Relaxed point defects in AgO15Sc6Ga3Au2 (P-6m2)

Each is one defect in a periodic cell, named by the atoms that it adds and removes. Nearby atoms may have rearranged, and its site needn't be the most stable one. Unless it was free, the lattice is the bulk crystal's, which may come from another functional.

Ga in place of one Au atom (Ag9Au17Ga28O135Sc54, charge +2), loosely relaxed in r2SCAN:
243
Lattice="9.7847 0 0 4.8924 8.4738 0 0 0 36.0275" pbc="T T T"
Ag 9.783 1.834 0.036
Ag 3.311 1.91 0.038
Ag 6.479 1.907 0.038
Ag 4.892 4.657 0.037
Ag 8.203 4.734 0.036
Ag 11.373 4.731 0.038
Ag 9.784 7.485 0.039
Ag 6.482 7.559 0.037
Ag 13.095 7.56 0.036
O 9.786 1.822 2.127
O 3.32 1.911 2.13
O 6.47 1.91 2.13
O 4.893 4.645 2.128
O 8.211 4.738 2.127
O 11.364 4.737 2.128
O 9.786 7.472 2.13
O 6.474 7.563 2.128
O 13.101 7.564 2.127
Sc 1.632 2.821 3.019
Sc 8.155 2.821 3.02
Sc 3.263 5.649 3.016
Sc 6.524 5.649 3.015
Sc 8.155 8.473 3.023
Sc 11.418 8.472 3.021
Sc 0.001 0.001 3.285
Sc 4.894 2.821 3.285
Sc 9.786 5.646 3.282
O 3.174 3.819 4.145
O 6.615 3.82 4.145
O 4.895 6.491 4.147
O 4.895 0.831 4.161
O 1.723 0.993 4.154
O 8.067 0.991 4.154
O 9.787 3.662 4.151
O 8.068 6.641 4.153
O 11.507 6.643 4.153
O 0.003 0.004 5.858
O 4.896 2.826 5.851
O 9.787 5.644 5.865
Ga 1.625 0.945 6.082
Ga 4.895 0.943 6.078
Ga 8.165 0.945 6.082
Ga 3.268 3.767 6.06
Ga 6.522 3.767 6.06
Ga 9.787 3.763 6.073
Ga 4.895 6.598 6.066
Ga 8.155 6.59 6.069
Ga 11.419 6.59 6.068
O 3.251 0.004 6.316
O 6.54 0.005 6.318
O 1.637 2.827 6.296
O 8.153 2.826 6.291
O 3.272 5.65 6.294
O 6.519 5.65 6.295
O 4.893 1.059 8.039
O 3.362 3.706 8.035
O 6.428 3.705 8.036
O 8.255 6.522 8.036
O 11.317 6.521 8.034
O 4.895 6.729 8.048
O 1.494 0.903 8.078
O 8.294 0.904 8.08
O 9.785 3.846 8.061
Sc 1.661 2.832 8.858
Sc 8.125 2.832 8.865
Sc 3.273 5.655 8.859
Sc 6.513 5.654 8.861
Sc 8.152 8.472 8.875
Sc 11.417 8.472 8.871
Sc 4.892 2.82 9.231
Sc 9.785 5.656 9.202
Sc 4.892 8.458 9.283
O 3.186 1.84 10.007
O 6.599 1.839 10.008
O 8.083 4.654 10.017
O 11.491 4.656 10.016
O 4.898 4.79 10.003
O 6.603 7.48 10.01
O 12.965 7.478 10.01
O 9.788 7.607 10.002
O 9.791 1.999 10.299
Au 3.165 1.813 12.031
Au 6.609 1.802 12.03
Ga 9.8 2.629 12.031
Au 8.07 4.597 12.031
Au 11.522 4.593 12.031
Au 4.911 4.788 12.031
Au 12.926 7.443 12.034
Au 6.631 7.458 12.031
Au 9.794 7.599 12.031
O 9.789 1.997 13.761
O 8.078 4.65 14.044
O 11.492 4.652 14.045
O 3.181 1.837 14.054
O 6.599 1.836 14.052
O 4.896 4.792 14.058
O 6.604 7.477 14.051
O 12.96 7.474 14.055
O 9.785 7.609 14.059
Sc 4.889 2.819 14.823
Sc 4.89 8.457 14.774
Sc 9.783 5.655 14.852
Sc 1.659 2.831 15.209
Sc 8.122 2.83 15.198
Sc 3.271 5.653 15.208
Sc 6.511 5.653 15.207
Sc 8.149 8.471 15.192
Sc 11.415 8.471 15.197
O 1.488 0.899 15.981
O 8.297 0.901 15.979
O 4.891 1.064 16.021
O 3.366 3.701 16.024
O 6.421 3.699 16.023
O 9.782 3.851 15.996
O 8.259 6.518 16.023
O 11.309 6.516 16.026
O 4.893 6.733 16.012
O 3.248 0.002 17.725
O 6.538 0.003 17.724
O 1.635 2.825 17.744
O 3.27 5.648 17.746
O 6.516 5.648 17.744
O 8.151 2.825 17.752
Ga 1.626 0.945 17.975
Ga 4.893 0.937 17.979
Ga 8.16 0.946 17.974
Ga 3.263 3.767 17.997
Ga 6.523 3.767 17.997
Ga 9.785 3.758 17.982
Ga 4.893 6.594 17.991
Ga 8.149 6.59 17.988
Ga 11.42 6.59 17.989
O 0.001 0.003 18.215
O 4.893 2.824 18.224
O 9.785 5.642 18.21
O 4.891 0.813 19.89
O 1.734 1 19.897
O 8.049 0.998 19.897
O 9.785 3.644 19.899
O 3.157 3.825 19.907
O 6.625 3.827 19.907
O 4.891 6.473 19.904
O 8.05 6.647 19.898
O 11.517 6.648 19.899
Sc 9.783 -0.001 20.717
Sc 4.891 2.82 20.717
Sc 9.783 5.644 20.718
Sc 1.629 2.82 21.061
Sc 8.152 2.82 21.058
Sc 3.26 5.648 21.065
Sc 6.52 5.647 21.066
Sc 8.151 8.471 21.057
Sc 11.414 8.47 21.058
O 9.783 1.797 21.898
O 3.337 1.921 21.897
O 6.448 1.92 21.895
O 4.89 4.621 21.9
O 8.229 4.748 21.898
O 11.341 4.747 21.899
O 9.783 7.447 21.896
O 6.451 7.573 21.898
O 13.118 7.575 21.9
Au 6.492 1.901 23.948
Au 9.785 1.852 23.95
Au 9.784 7.504 23.949
Au 3.299 1.906 23.951
Au 4.891 4.683 23.952
Au 8.19 4.73 23.951
Au 11.387 4.724 23.951
Au 6.495 7.551 23.951
Au 13.08 7.558 23.954
O 3.252 1.879 25.99
O 6.53 1.876 25.987
O 9.786 1.893 25.988
O 4.892 4.718 25.991
O 8.144 4.704 25.989
O 11.424 4.701 25.99
O 6.531 7.525 25.99
O 9.784 7.543 25.988
O 13.036 7.527 25.992
Sc 4.89 2.823 26.978
Sc 8.152 2.823 27.006
Sc 11.414 2.823 27.017
Sc 6.522 5.648 27.017
Sc 9.782 5.648 26.977
Sc 13.044 5.648 27.014
Sc 4.891 8.472 26.976
Sc 8.152 8.472 27.011
Sc 11.413 8.472 27.015
O 1.618 0.933 28.007
O 8.166 0.937 28.007
O 4.891 0.955 28.006
O 3.273 3.76 28.007
O 6.513 3.757 28.007
O 9.782 3.778 28.006
O 4.891 6.605 28.007
O 8.166 6.585 28.006
O 11.403 6.583 28.007
O 0.001 0 30.021
O 3.263 0 29.963
O 6.524 0 29.959
Ga 1.632 0.941 29.985
Ga 4.893 0.94 29.985
Ga 8.154 0.941 29.983
O 1.632 2.824 29.959
O 4.894 2.824 30.017
O 8.155 2.824 29.972
Ga 3.262 3.765 29.986
Ga 6.524 3.765 29.984
Ga 9.785 3.765 29.984
O 3.262 5.649 29.961
O 6.524 5.648 29.959
O 9.786 5.649 30.016
Ga 4.893 6.589 29.985
Ga 8.154 6.59 29.985
Ga 11.416 6.59 29.985
O 4.893 0.928 31.962
O 8.14 0.947 31.962
O 1.644 0.951 31.962
O 3.249 3.773 31.962
O 6.533 3.775 31.962
O 9.787 3.753 31.961
O 4.893 6.575 31.961
O 8.141 6.598 31.961
O 11.427 6.599 31.962
Sc 4.891 2.824 32.942
Sc 9.783 5.648 32.943
Sc 14.675 8.473 32.939
Sc 3.26 -0.001 32.984
Sc 6.521 -0.001 32.987
Sc 8.152 2.824 32.979
Sc 11.413 2.824 32.987
Sc 6.522 5.648 32.986
Sc 13.044 5.648 32.985
O 3.27 1.888 33.997
O 6.515 1.889 33.996
O 9.783 1.874 33.995
O 4.891 4.699 33.996
O 8.163 4.712 33.995
O 11.407 4.713 33.997
O 6.514 7.538 33.996
O 9.783 7.523 33.997
O 13.055 7.537 33.996

Ga in place of one Au atom (Ag9Au17Ga28O135Sc54, charge +1, atomic moments summing to 0.8 μB), loosely relaxed in r2SCAN:
243
Lattice="9.7847 0 0 4.8924 8.4738 0 0 0 36.0275" pbc="T T T"
Ag 9.783 1.828 0.029
Ag 3.314 1.91 0.031
Ag 6.476 1.909 0.03
Ag 4.891 4.656 0.03
Ag 8.206 4.734 0.029
Ag 11.371 4.734 0.03
Ag 9.784 7.48 0.031
Ag 6.476 7.561 0.03
Ag 13.101 7.561 0.03
O 9.785 1.823 2.11
O 3.316 1.911 2.112
O 6.472 1.91 2.112
O 4.892 4.648 2.111
O 8.208 4.736 2.109
O 11.366 4.736 2.11
O 9.785 7.473 2.111
O 6.474 7.56 2.111
O 13.1 7.561 2.11
Sc 1.63 2.822 3.016
Sc 8.154 2.822 3.018
Sc 3.262 5.648 3.015
Sc 6.523 5.647 3.014
Sc 8.154 8.472 3.018
Sc 11.416 8.472 3.016
Sc 0 -0.001 3.283
Sc 4.893 2.822 3.282
Sc 9.785 5.646 3.278
O 4.894 0.84 4.132
O 1.718 0.991 4.129
O 8.07 0.988 4.129
O 9.787 3.669 4.126
O 3.178 3.815 4.126
O 6.61 3.817 4.124
O 4.894 6.493 4.128
O 8.072 6.638 4.129
O 11.501 6.64 4.128
O 0.003 0.002 5.827
O 4.896 2.825 5.823
O 9.788 5.645 5.835
Ga 1.626 0.942 6.069
Ga 4.894 0.945 6.065
Ga 8.164 0.942 6.069
Ga 3.267 3.764 6.057
Ga 6.524 3.763 6.058
Ga 9.787 3.765 6.064
Ga 4.895 6.596 6.063
Ga 8.157 6.59 6.06
Ga 11.417 6.59 6.059
O 3.257 0.004 6.248
O 1.634 2.825 6.239
O 8.157 2.825 6.23
O 3.268 5.648 6.245
O 6.523 5.648 6.244
O 6.533 0.005 6.251
O 1.518 0.896 8.039
O 8.272 0.899 8.04
O 4.893 1.05 8.02
O 3.356 3.701 8.015
O 6.437 3.7 8.016
O 9.785 3.848 8.034
O 8.251 6.535 8.014
O 11.323 6.535 8.011
O 4.896 6.712 8.023
Sc 1.641 2.823 8.883
Sc 8.147 2.821 8.895
Sc 3.268 5.649 8.866
Sc 6.519 5.647 8.868
Sc 8.153 8.471 8.883
Sc 11.419 8.472 8.879
Sc 4.892 2.822 9.212
Sc 9.787 5.653 9.194
Sc 4.893 8.47 9.252
O 3.191 1.84 10
O 6.593 1.841 9.999
O 8.084 4.67 9.989
O 11.495 4.675 9.983
O 4.899 4.781 9.991
O 6.597 7.485 10
O 12.974 7.484 9.999
O 9.789 7.604 9.994
O 9.79 1.954 10.188
Au 3.154 1.832 12.029
Au 6.597 1.829 12.028
Ga 9.817 2.607 12.03
Au 8.077 4.621 12.029
Au 11.509 4.639 12.029
Au 4.902 4.784 12.03
Au 6.611 7.471 12.028
Au 12.936 7.465 12.03
Au 9.788 7.602 12.029
O 9.787 1.955 13.867
O 3.185 1.837 14.057
O 6.593 1.837 14.058
O 8.078 4.666 14.069
O 11.497 4.672 14.074
O 4.897 4.784 14.067
O 6.598 7.481 14.057
O 12.969 7.481 14.059
O 9.787 7.607 14.063
Sc 4.89 2.82 14.837
Sc 4.892 8.468 14.795
Sc 9.785 5.652 14.853
Sc 1.64 2.822 15.179
Sc 8.145 2.82 15.167
Sc 3.266 5.647 15.197
Sc 6.518 5.646 15.195
Sc 8.151 8.469 15.178
Sc 11.416 8.471 15.182
O 1.51 0.892 16.014
O 8.276 0.894 16.014
O 4.891 1.055 16.035
O 3.36 3.696 16.04
O 6.429 3.695 16.039
O 9.784 3.853 16.02
O 8.256 6.53 16.041
O 11.315 6.53 16.044
O 4.894 6.718 16.032
O 3.255 0.002 17.785
O 6.531 0.003 17.783
O 1.632 2.825 17.795
O 8.155 2.824 17.802
O 3.266 5.647 17.791
O 6.521 5.647 17.791
Ga 1.628 0.943 17.983
Ga 4.893 0.94 17.987
Ga 8.158 0.944 17.982
Ga 3.263 3.764 17.997
Ga 6.524 3.764 17.995
Ga 9.785 3.761 17.988
Ga 4.893 6.593 17.991
Ga 8.153 6.59 17.993
Ga 11.418 6.591 17.994
O 0.001 0.002 18.239
O 4.894 2.823 18.245
O 9.785 5.644 18.234
O 4.891 0.823 19.916
O 1.729 0.998 19.918
O 8.054 0.996 19.918
O 9.785 3.652 19.921
O 3.162 3.823 19.923
O 6.62 3.824 19.924
O 4.891 6.478 19.92
O 8.055 6.646 19.919
O 11.512 6.647 19.92
Sc 9.782 0 20.72
Sc 4.89 2.821 20.722
Sc 9.782 5.645 20.725
Sc 1.628 2.821 21.059
Sc 8.151 2.822 21.057
Sc 6.52 5.647 21.061
Sc 13.044 5.648 21.062
Sc 8.15 8.472 21.058
Sc 11.414 8.472 21.059
O 9.782 1.801 21.915
O 3.333 1.922 21.916
O 6.451 1.921 21.914
O 4.89 4.627 21.915
O 8.224 4.747 21.917
O 11.345 4.746 21.917
O 9.783 7.452 21.915
O 6.452 7.572 21.915
O 13.117 7.573 21.917
Au 3.294 1.896 23.964
Au 6.498 1.89 23.961
Au 9.788 1.85 23.962
Au 4.895 4.674 23.962
Au 8.182 4.722 23.964
Au 11.394 4.714 23.964
Au 6.497 7.541 23.963
Au 9.786 7.502 23.961
Au 13.08 7.546 23.965
O 3.243 1.877 26.005
O 6.537 1.872 26.002
O 9.788 1.904 26.003
O 4.894 4.729 26.004
O 8.134 4.702 26.004
O 11.432 4.697 26.005
O 6.538 7.521 26.005
O 13.027 7.525 26.006
O 9.786 7.554 26.003
Sc 3.26 0 27.027
Sc 6.521 0 27.039
Sc 9.783 0 26.958
Sc 4.89 2.825 26.958
Sc 8.152 2.824 27.021
Sc 11.414 2.825 27.04
Sc 6.521 5.649 27.04
Sc 9.783 5.649 26.957
Sc 13.044 5.649 27.029
O 1.609 0.927 28.016
O 8.177 0.934 28.015
O 4.889 0.969 28.015
O 3.286 3.757 28.016
O 6.503 3.75 28.015
O 9.78 3.792 28.015
O 4.89 6.618 28.016
O 8.178 6.582 28.015
O 11.393 6.577 28.015
O 6.523 0.001 29.948
O 1.631 2.825 29.947
O 6.524 5.649 29.947
O 3.262 0.001 29.958
Ga 1.631 0.942 29.987
Ga 4.892 0.942 29.987
Ga 8.153 0.942 29.986
O 8.154 2.825 29.965
Ga 3.261 3.766 29.988
Ga 6.523 3.766 29.986
Ga 9.784 3.766 29.986
O 3.261 5.649 29.957
Ga 4.892 6.59 29.987
Ga 8.154 6.591 29.987
Ga 11.415 6.591 29.987
O 0 0.001 30.054
O 4.893 2.826 30.051
O 9.785 5.65 30.051
O 4.894 0.917 31.96
O 1.652 0.956 31.96
O 8.131 0.951 31.96
O 9.788 3.742 31.959
O 3.239 3.777 31.96
O 6.543 3.782 31.96
O 4.894 6.565 31.959
O 8.131 6.602 31.959
O 11.437 6.605 31.96
Sc 4.891 2.824 32.922
Sc 9.783 5.648 32.921
Sc 4.891 8.472 32.919
Sc 1.629 2.823 32.999
Sc 8.152 2.824 32.989
Sc 6.522 5.648 32.999
Sc 13.045 5.648 32.993
Sc 8.152 8.473 32.993
Sc 11.414 8.473 32.999
O 3.277 1.89 33.988
O 6.51 1.892 33.987
O 9.782 1.866 33.986
O 4.89 4.692 33.987
O 8.17 4.715 33.987
O 11.401 4.717 33.987
O 6.509 7.542 33.987
O 9.783 7.516 33.987
O 13.062 7.54 33.987

Au in place of one O atom (Ag9Au19Ga27O134Sc54, charge +1), loosely relaxed in r2SCAN:
243
Lattice="9.7847 0 0 4.8924 8.4738 0 0 0 36.0275" pbc="T T T"
Ag 6.554 1.945 0.036
Ag 8.178 4.612 0.029
Ag 4.872 4.714 0.018
Ag 11.623 5.179 0.025
Ag 9.706 7.531 0.032
Ag 6.522 7.588 0.046
Ag 13.152 7.546 0.052
Au 9.282 1.509 1.174
O 3.289 1.807 2.079
O 6.452 1.919 2.13
O 4.783 4.636 2.091
O 8.135 4.627 2.126
O 11.387 4.77 2.103
O 13.062 7.441 2.145
O 6.454 7.537 2.139
O 9.678 7.463 2.105
Sc 1.654 2.83 2.928
Sc 6.471 5.604 2.915
Sc 11.362 8.434 2.96
Sc 4.83 2.777 3.174
Sc 9.725 5.607 3.189
Sc 12.986 5.599 3.21
Sc 8.096 8.427 3.194
Sc 7.996 2.852 3.349
Sc 4.855 8.302 3.385
O 9.823 3.621 4.044
O 4.926 0.857 4.11
O 8.047 0.87 4.096
O 1.54 1.034 4.053
O 3.117 3.661 4.097
O 6.418 3.848 4.141
O 8.018 6.499 4.109
O 11.363 6.652 4.115
O 4.932 6.431 4.153
O 8.089 2.798 5.839
O 14.632 8.41 5.833
O 4.829 2.784 5.914
O 9.734 5.582 5.863
O 12.988 5.59 5.896
O 8.088 8.442 5.864
Ga 1.579 0.899 6.058
Ga 4.837 0.902 6.061
Ga 8.113 0.907 6.07
Ga 3.212 3.719 6.081
Ga 6.45 3.727 6.101
Ga 9.732 3.716 6.058
Ga 4.831 6.523 6.111
Ga 11.36 6.536 6.065
Ga 8.11 6.551 6.057
O 11.361 2.78 6.277
O 6.477 5.608 6.326
O 11.372 8.435 6.289
O 1.566 0.793 7.989
O 4.747 0.947 7.993
O 8.208 0.959 7.987
O 6.473 3.61 8.012
O 3.293 3.774 8.011
O 9.636 3.765 7.99
O 11.36 6.441 7.994
O 4.74 6.605 8.014
O 8.205 6.606 7.988
Sc 11.358 2.779 8.818
Sc 6.476 5.608 8.816
Sc 11.362 8.43 8.803
Sc 4.834 2.777 9.148
Sc 8.104 2.782 9.148
Sc 9.731 5.607 9.13
Sc 8.104 8.429 9.124
Sc 12.988 5.602 9.15
Sc 14.625 8.433 9.154
O 6.471 1.759 9.99
O 3.139 1.871 9.992
O 9.801 1.879 10
O 11.354 4.591 9.995
O 4.911 4.704 9.994
O 8.037 4.707 9.991
O 6.476 7.415 9.99
O 9.802 7.528 9.988
O 12.923 7.532 9.991
Au 3.159 1.847 12.042
Au 6.529 1.811 12.038
Au 9.789 1.919 12.048
Au 11.416 4.643 12.042
Au 4.895 4.744 12.043
Au 8.051 4.678 12.042
Au 6.531 7.463 12.039
Au 12.942 7.504 12.042
Au 9.789 7.569 12.038
O 3.181 1.833 14.076
O 6.577 1.841 14.073
O 9.771 1.951 14.08
O 8.074 4.656 14.076
O 11.47 4.665 14.076
O 4.879 4.775 14.076
O 6.578 7.49 14.074
O 12.967 7.481 14.076
O 9.77 7.599 14.073
Sc 4.878 2.815 14.864
Sc 9.77 5.64 14.864
Sc 14.663 8.464 14.866
Sc 8.141 2.815 15.191
Sc 11.402 2.815 15.182
Sc 6.51 5.64 15.182
Sc 13.033 5.639 15.189
Sc 8.141 8.464 15.188
Sc 11.401 8.465 15.18
O 1.525 0.882 16.067
O 8.234 0.877 16.064
O 4.884 1.041 16.063
O 3.343 3.702 16.064
O 6.417 3.707 16.066
O 9.777 3.867 16.064
O 8.235 6.528 16.064
O 11.309 6.532 16.066
O 4.884 6.691 16.064
O 8.147 2.819 17.844
O 13.04 5.643 17.844
O 8.148 8.468 17.846
O 11.409 2.819 17.859
O 6.516 5.644 17.856
O 11.408 8.469 17.857
Ga 1.624 0.936 18.017
Ga 4.885 0.937 18.016
Ga 8.146 0.936 18.016
Ga 3.255 3.761 18.016
Ga 6.517 3.761 18.018
Ga 9.778 3.761 18.016
Ga 4.885 6.585 18.016
Ga 8.147 6.586 18.017
Ga 11.41 6.586 18.017
O 4.886 2.82 18.273
O 9.778 5.645 18.273
O 14.67 8.469 18.274
O 4.882 0.832 19.958
O 1.717 0.987 19.959
O 8.055 0.992 19.958
O 9.774 3.657 19.958
O 3.165 3.817 19.958
O 6.61 3.814 19.96
O 4.883 6.48 19.958
O 8.056 6.641 19.958
O 11.502 6.638 19.959
Sc 4.885 2.819 20.756
Sc 9.776 5.645 20.755
Sc 14.668 8.467 20.755
Sc 8.144 2.82 21.082
Sc 11.407 2.818 21.072
Sc 6.515 5.643 21.076
Sc 13.038 5.644 21.082
Sc 8.145 8.468 21.082
Sc 11.407 8.468 21.074
O 9.778 1.805 21.95
O 3.32 1.918 21.952
O 6.451 1.913 21.954
O 4.886 4.631 21.956
O 8.214 4.744 21.956
O 11.344 4.738 21.953
O 9.778 7.456 21.955
O 6.451 7.562 21.955
O 13.105 7.567 21.956
Au 9.801 1.829 23.989
Au 3.344 1.935 23.992
Au 6.476 1.922 23.995
Au 4.906 4.656 23.998
Au 8.24 4.763 23.997
Au 11.374 4.753 23.993
Au 9.803 7.484 23.996
Au 6.48 7.572 23.997
Au 13.13 7.588 23.997
O 9.833 1.848 26.031
O 6.509 1.941 26.038
O 3.366 1.953 26.033
O 4.941 4.67 26.043
O 8.261 4.779 26.039
O 11.4 4.771 26.035
O 9.838 7.5 26.039
O 6.506 7.595 26.04
O 13.149 7.606 26.041
Sc 3.311 0.03 26.91
Sc 6.569 0.032 26.945
Sc 1.677 2.856 26.901
Sc 8.197 2.855 26.898
Sc 3.306 5.685 26.91
Sc 6.571 5.681 26.935
Sc 0.044 0.031 27.218
Sc 4.94 2.854 27.22
Sc 9.832 5.687 27.221
O 4.929 0.891 28.027
O 1.761 1.032 28.031
O 8.135 1.039 28.033
O 9.836 3.701 28.039
O 3.22 3.843 28.039
O 6.663 3.834 28.037
O 4.931 6.53 28.036
O 8.126 6.676 28.03
O 11.551 6.658 28.029
O 0.052 0.032 29.766
O 4.95 2.857 29.766
O 9.838 5.7 29.757
O 6.574 0.036 30.044
Ga 1.699 0.967 29.956
Ga 4.953 0.97 29.984
Ga 8.2 0.976 29.98
Ga 3.319 3.81 29.967
Ga 6.583 3.807 29.983
Ga 9.836 3.807 29.958
Ga 4.951 6.62 29.988
Ga 8.202 6.633 29.986
Ga 11.475 6.637 29.984
O 3.329 0.033 30.102
O 3.313 5.691 30.135
O 6.581 5.687 30.08
O 1.686 2.856 30.187
O 8.211 2.858 30.17
O 1.643 0.893 31.91
O 8.237 0.901 31.938
O 3.415 3.781 31.928
O 6.494 3.791 31.946
O 9.838 3.94 31.908
O 4.964 1.043 31.957
O 8.261 6.588 31.959
O 11.402 6.62 31.957
O 4.964 6.696 31.954
Sc 1.679 2.848 32.686
Sc 8.213 2.856 32.813
Sc 3.316 0.029 32.884
Sc 6.577 0.041 32.948
Sc 3.319 5.692 32.858
Sc 6.577 5.686 32.934
Sc 0.056 0.045 33.064
Sc 4.95 2.864 33.074
Sc 9.835 5.689 33.076
O 9.851 1.986 33.785
O 3.261 1.904 33.944
O 6.626 1.916 33.986
O 8.18 4.702 33.978
O 11.519 4.732 33.962
O 4.937 4.789 33.984
O 13.08 7.549 34.005
O 6.612 7.563 33.998
O 9.827 7.612 34
Ag 10.728 2.795 35.58
Ag 3.452 1.791 36.019

Au in place of one O atom (Ag9Au19Ga27O134Sc54, charge -1), loosely relaxed in r2SCAN:
243
Lattice="9.7847 0 0 4.8924 8.4738 0 0 0 36.0275" pbc="T T T"
Ag 2.917 1.72 0.044
Ag 6.824 1.803 0.032
Ag 8.105 4.61 0.041
Ag 11.487 4.645 0.047
Ag 4.876 4.855 0.002
Ag 6.79 7.245 0.01
Ag 12.812 7.236 0.009
Ag 9.768 7.628 0.007
Au 9.803 2.525 1.297
O 6.583 2.026 2.135
O 4.9 4.924 2.094
O 8.059 4.874 2.139
O 11.516 4.872 2.141
O 9.79 7.739 2.089
O 3.207 2.026 2.152
O 6.656 7.609 2.192
O 12.928 7.61 2.166
Sc 9.793 0.079 2.812
Sc 4.896 2.976 2.914
Sc 9.787 5.797 2.943
Sc 3.26 0.157 3.181
Sc 6.534 0.156 3.171
Sc 6.528 5.823 3.201
Sc 13.052 5.82 3.188
Sc 8.076 3.037 3.355
Sc 11.504 3.038 3.368
O 1.507 1.07 4.083
O 8.283 1.07 4.075
O 4.903 1.193 4.133
O 4.888 6.866 4.111
O 3.411 3.902 4.166
O 6.388 3.893 4.164
O 9.787 4.034 4.157
O 8.275 6.693 4.157
O 11.318 6.693 4.151
O 8.148 2.988 5.903
O 11.439 2.99 5.893
O 3.253 0.168 5.96
O 6.547 0.167 5.959
Ga 1.629 1.101 6.042
Ga 8.169 1.1 6.039
O 6.525 5.816 5.962
O 13.059 5.816 5.99
Ga 4.9 1.095 6.052
Ga 3.287 3.937 6.098
Ga 6.516 3.936 6.097
Ga 9.793 3.927 6.088
Ga 4.899 6.754 6.051
Ga 8.162 6.752 6.067
Ga 11.422 6.753 6.063
O 9.791 0.16 6.326
O 4.901 2.975 6.368
O 9.794 5.807 6.374
O 4.898 0.988 8.017
O 1.713 1.162 8.013
O 8.081 1.158 8.013
O 9.792 3.799 8.021
O 3.171 3.958 8.035
O 6.623 3.968 8.035
O 4.904 6.651 8.026
O 8.068 6.791 8.025
O 11.507 6.797 8.027
Sc 9.788 0.155 8.8
Sc 4.896 2.967 8.814
Sc 9.789 5.802 8.805
Sc 6.528 0.149 9.11
Sc 3.265 0.15 9.101
Sc 8.158 2.97 9.139
Sc 6.525 5.805 9.134
Sc 13.051 5.806 9.113
Sc 11.419 2.969 9.151
O 9.787 1.958 10.021
O 3.333 2.062 10.013
O 6.464 2.062 10.011
O 4.893 4.784 10.01
O 8.227 4.896 10.014
O 11.357 4.896 10.009
O 9.787 7.613 10.007
O 6.469 7.725 10.008
O 13.114 7.723 10.008
Au 6.501 2.012 12.049
Au 4.853 4.74 12.048
Au 11.39 4.84 12.046
Au 9.75 7.566 12.045
Au 13.112 7.618 12.045
Au 6.499 7.668 12.045
Au 9.749 1.916 12.057
Au 3.333 1.963 12.05
Au 8.224 4.797 12.05
O 3.329 1.864 14.089
O 9.717 1.859 14.094
O 6.523 1.974 14.089
O 4.825 4.682 14.089
O 8.222 4.688 14.089
O 11.415 4.797 14.087
O 9.718 7.508 14.087
O 13.114 7.512 14.085
O 6.522 7.622 14.085
Sc 6.522 0.012 14.865
Sc 11.414 2.837 14.868
Sc 6.521 5.662 14.865
Sc 3.26 0.012 15.173
Sc 9.783 0.011 15.191
Sc 4.891 2.836 15.192
Sc 8.152 2.837 15.18
Sc 9.783 5.661 15.191
Sc 13.044 5.662 15.173
O 4.984 0.898 16.068
O 8.06 0.902 16.07
O 1.634 1.061 16.069
O 3.167 3.729 16.069
O 9.877 3.725 16.07
O 6.525 3.888 16.069
O 4.984 6.548 16.068
O 8.06 6.554 16.068
O 11.418 6.711 16.068
O 3.263 0.009 17.866
O 9.786 0.008 17.856
O 4.894 2.833 17.854
O 8.155 2.834 17.86
O 9.786 5.658 17.854
O 13.047 5.658 17.864
Ga 1.633 0.949 18.017
Ga 4.892 0.95 18.019
Ga 8.155 0.951 18.018
Ga 3.263 3.776 18.019
Ga 6.524 3.774 18.017
Ga 9.784 3.775 18.019
Ga 4.892 6.598 18.018
Ga 8.156 6.601 18.019
Ga 11.417 6.599 18.017
O 6.524 0.009 18.271
O 11.417 2.833 18.272
O 6.525 5.658 18.271
O 1.629 0.839 19.958
O 4.8 0.999 19.96
O 8.245 0.999 19.959
O 6.521 3.663 19.959
O 3.354 3.823 19.96
O 9.691 3.824 19.959
O 11.412 6.488 19.959
O 4.799 6.646 19.959
O 8.246 6.647 19.961
Sc 6.52 0.002 20.76
Sc 11.413 2.827 20.76
Sc 6.521 5.65 20.76
Sc 3.26 0.002 21.087
Sc 9.783 0.002 21.081
Sc 4.89 2.827 21.086
Sc 8.15 2.827 21.089
Sc 9.782 5.652 21.086
Sc 13.043 5.65 21.087
O 6.521 1.81 21.947
O 3.193 1.922 21.944
O 9.852 1.925 21.943
O 11.413 4.633 21.946
O 8.085 4.746 21.946
O 4.958 4.75 21.947
O 6.521 7.457 21.943
O 9.852 7.575 21.948
O 12.979 7.571 21.942
Au 6.478 1.778 23.995
Au 9.85 1.827 23.988
Au 3.239 1.877 23.99
Au 11.37 4.603 23.994
Au 4.957 4.652 23.994
Au 8.129 4.698 23.993
Au 6.481 7.423 23.99
Au 9.85 7.477 23.995
Au 13.019 7.523 23.987
O 6.45 1.732 26.026
O 9.845 1.73 26.017
O 3.262 1.842 26.021
O 4.954 4.554 26.023
O 11.339 4.557 26.025
O 8.156 4.665 26.025
O 6.452 7.38 26.019
O 9.847 7.377 26.026
O 13.044 7.49 26.018
Sc 8.147 2.707 26.818
Sc 3.254 5.529 26.818
Sc 8.151 8.354 26.819
Sc 1.627 2.707 27.135
Sc 6.519 5.528 27.14
Sc 4.887 8.354 27.123
Sc 11.407 8.354 27.145
Sc 4.886 2.707 27.152
Sc 9.779 5.53 27.163
O 1.713 0.774 27.998
O 4.797 0.773 28.004
O 8.154 0.926 28
O 6.614 3.598 28.01
O 9.693 3.583 28.002
O 3.253 3.753 28.006
O 4.8 6.423 28.001
O 11.513 6.425 27.999
O 8.138 6.581 27.998
O 9.782 5.53 29.726
O 1.629 2.704 29.8
O 4.888 2.704 29.775
O 6.524 5.528 29.792
O 4.891 8.349 29.804
O 11.405 8.348 29.776
Ga 1.641 0.814 29.951
Ga 4.889 0.822 29.979
Ga 8.147 0.823 29.951
Ga 3.259 3.644 29.981
Ga 6.521 3.643 29.981
Ga 9.781 3.65 29.968
Ga 4.881 6.46 29.955
Ga 8.158 6.468 29.969
Ga 11.406 6.465 29.971
O 8.156 2.705 30.183
O 3.248 5.525 30.173
O 8.162 8.344 30.163
O 8.111 0.704 31.869
O 1.576 0.845 31.873
O 4.966 0.871 31.912
O 3.269 3.541 31.913
O 6.418 3.672 31.907
O 9.861 3.74 31.889
O 8.186 6.349 31.895
O 4.958 6.474 31.882
O 11.297 6.486 31.899
Sc 8.158 2.678 32.767
Sc 3.246 5.514 32.776
Sc 8.139 8.337 32.781
Sc 4.884 8.329 32.924
Sc 1.609 2.685 33
Sc 6.523 5.508 32.998
Sc 11.407 8.339 33.008
Sc 4.88 2.683 33.074
Sc 9.776 5.512 33.055
O 9.716 1.797 33.747
O 6.598 7.396 33.836
O 3.23 1.693 33.946
O 13.003 7.31 33.854
O 6.58 1.769 33.95
O 8.14 4.521 33.97
O 4.845 4.611 33.957
O 11.453 4.587 33.976
O 9.738 7.435 33.964
Ag 9.798 0.619 35.673
